Relaxed crystal structures

Bi3SnO7 (C2221), relaxed in r2SCAN:
{"group": "C222_1", "cell": {"a": 7.804, "b": 10.764, "c": 7.667}, "sites": [["Bi", "4a", 0.0431, 0, 0], ["Bi", "8c", 0.2349, 0.2626, 0.7617], ["Sn", "4a", 0.5036, 0, 0], ["O", "4b", 0, 0.1378, 0.25], ["O", "4b", 0, 0.5693, 0.25], ["O", "4b", 0, 0.8548, 0.25], ["O", "8c", 0.1804, 0.3633, 0.0435], ["O", "8c", 0.2105, 0.3835, 0.4583]]}

Nb6SnBi (Pm-3), relaxed in r2SCAN:
{"group": "Pm-3", "cell": {"a": 5.331}, "sites": [["Sn", "1a", 0, 0, 0], ["Bi", "1b", 0.5, 0.5, 0.5], ["Nb", "6f", 0.2467, 0, 0.5]]}

ScZrPt2SnBi (P-4m2), relaxed in r2SCAN:
{"group": "P-4m2", "cell": {"a": 4.547, "c": 6.436}, "sites": [["Sc", "1a", 0, 0, 0], ["Bi", "1b", 0.5, 0.5, 0], ["Zr", "1c", 0.5, 0.5, 0.5], ["Sn", "1d", 0, 0, 0.5], ["Pt", "2g", 0, 0.5, 0.2614]]}

ScHfPt2SnBi (P-4m2), relaxed in r2SCAN:
{"group": "P-4m2", "cell": {"a": 4.535, "c": 6.426}, "sites": [["Sc", "1a", 0, 0, 0], ["Bi", "1b", 0.5, 0.5, 0], ["Hf", "1c", 0.5, 0.5, 0.5], ["Sn", "1d", 0, 0, 0.5], ["Pt", "2g", 0, 0.5, 0.2638]]}

Hf2IrPtSnBi (Pmm2), relaxed in r2SCAN:
{"group": "Pmm2", "cell": {"a": 4.515, "b": 4.514, "c": 6.389}, "sites": [["Hf", "1a", 0, 0, 0.004], ["Bi", "1d", 0.5, 0.5, 0.0027], ["Hf", "1d", 0.5, 0.5, 0.4965], ["Sn", "1a", 0, 0, 0.4963], ["Ir", "1b", 0, 0.5, 0.2527], ["Pt", "1c", 0.5, 0, 0.7444]]}

LuHfPt2SnBi (P-4m2), relaxed in r2SCAN:
{"group": "P-4m2", "cell": {"a": 4.583, "c": 6.482}, "sites": [["Lu", "1a", 0, 0, 0], ["Bi", "1b", 0.5, 0.5, 0], ["Hf", "1c", 0.5, 0.5, 0.5], ["Sn", "1d", 0, 0, 0.5], ["Pt", "2g", 0, 0.5, 0.2699]]}

ScHf2Pt3SnGeBi (Imm2), relaxed in r2SCAN:
{"group": "Imm2", "cell": {"a": 4.457, "b": 4.484, "c": 18.999}, "sites": [["Sc", "2a", 0, 0, 0], ["Bi", "2a", 0, 0, 0.5036], ["Sn", "2a", 0, 0, 0.1707], ["Hf", "2a", 0, 0, 0.6765], ["Hf", "2a", 0, 0, 0.3354], ["Ge", "2a", 0, 0, 0.8372], ["Pt", "2b", 0, 0.5, 0.093], ["Pt", "2b", 0, 0.5, 0.7572], ["Pt", "2b", 0, 0.5, 0.4114]]}

ScHf2IrPt2SnBiSb (Imm2), relaxed in r2SCAN:
{"group": "Imm2", "cell": {"a": 4.504, "b": 4.506, "c": 19.194}, "sites": [["Sc", "2a", 0, 0, 0], ["Bi", "2a", 0, 0, 0.499], ["Sn", "2a", 0, 0, 0.1674], ["Hf", "2a", 0, 0, 0.6685], ["Hf", "2a", 0, 0, 0.3292], ["Sb", "2a", 0, 0, 0.8306], ["Pt", "2b", 0, 0.5, 0.0873], ["Ir", "2b", 0, 0.5, 0.7509], ["Pt", "2b", 0, 0.5, 0.4097]]}

ScHf2Ir2PtSnBiTe (Imm2), relaxed in r2SCAN:
{"group": "Imm2", "cell": {"a": 4.51, "b": 4.492, "c": 19.091}, "sites": [["Sc", "2a", 0, 0, 0], ["Te", "2a", 0, 0, 0.4982], ["Sn", "2a", 0, 0, 0.1624], ["Hf", "2a", 0, 0, 0.6619], ["Hf", "2a", 0, 0, 0.3313], ["Bi", "2a", 0, 0, 0.8335], ["Ir", "2b", 0, 0.5, 0.0827], ["Pt", "2b", 0, 0.5, 0.7462], ["Ir", "2b", 0, 0.5, 0.4138]]}

ScHf2Ir2PtSnBiTe (Cm), relaxed in r2SCAN:
{"group": "Cm", "cell": {"a": 14.935, "b": 4.488, "c": 6.381, "beta": 115.15}, "sites": [["Sc", "2a", 0, 0, 0], ["Sn", "2a", 0.0021, 0, 0.5123], ["Pt", "2a", 0.5045, 0, 0.2683], ["Hf", "2a", 0.338, 0, 0.3392], ["Bi", "2a", 0.3356, 0, 0.8356], ["Ir", "2a", 0.8301, 0, 0.5709], ["Hf", "2a", 0.6667, 0, 0.6763], ["Te", "2a", 0.6679, 0, 0.171], ["Ir", "2a", 0.1691, 0, 0.9265]]}

ScHf4Ir3Pt2Sn2Bi2Te (Imm2), relaxed in r2SCAN:
{"group": "Imm2", "cell": {"a": 4.512, "b": 4.502, "c": 31.88}, "sites": [["Sc", "2a", 0, 0, 0], ["Bi", "2a", 0, 0, 0.4994], ["Sn", "2a", 0, 0, 0.1012], ["Hf", "2a", 0, 0, 0.6009], ["Hf", "2a", 0, 0, 0.2031], ["Bi", "2a", 0, 0, 0.7027], ["Sn", "2a", 0, 0, 0.3015], ["Hf", "2a", 0, 0, 0.8023], ["Hf", "2a", 0, 0, 0.3991], ["Te", "2a", 0, 0, 0.9008], ["Pt", "2b", 0, 0.5, 0.0536], ["Pt", "2b", 0, 0.5, 0.6501], ["Ir", "2b", 0, 0.5, 0.252], ["Ir", "2b", 0, 0.5, 0.8523], ["Ir", "2b", 0, 0.5, 0.4464]]}

ScHf4Ir3Pt2Sn2Bi2Te (Cm), relaxed in r2SCAN:
{"group": "Cm", "cell": {"a": 23.447, "b": 4.501, "c": 6.377, "beta": 105.89}, "sites": [["Hf", "2a", 0, 0, 0], ["Sn", "2a", -0.0017, 0, 0.5013], ["Pt", "2a", 0.4984, 0, 0.2511], ["Sc", "2a", 0.5956, 0, 0.6013], ["Sn", "2a", 0.5992, 0, 0.1094], ["Pt", "2a", 0.0978, 0, 0.8618], ["Hf", "2a", 0.1966, 0, 0.2108], ["Te", "2a", 0.1967, 0, 0.7046], ["Ir", "2a", 0.6986, 0, 0.4606], ["Hf", "2a", 0.798, 0, 0.8033], ["Bi", "2a", 0.798, 0, 0.3039], ["Ir", "2a", 0.295, 0, 0.0453], ["Hf", "2a", 0.3995, 0, 0.4035], ["Bi", "2a", 0.3971, 0, 0.8997], ["Ir", "2a", 0.8995, 0, 0.6502]]}
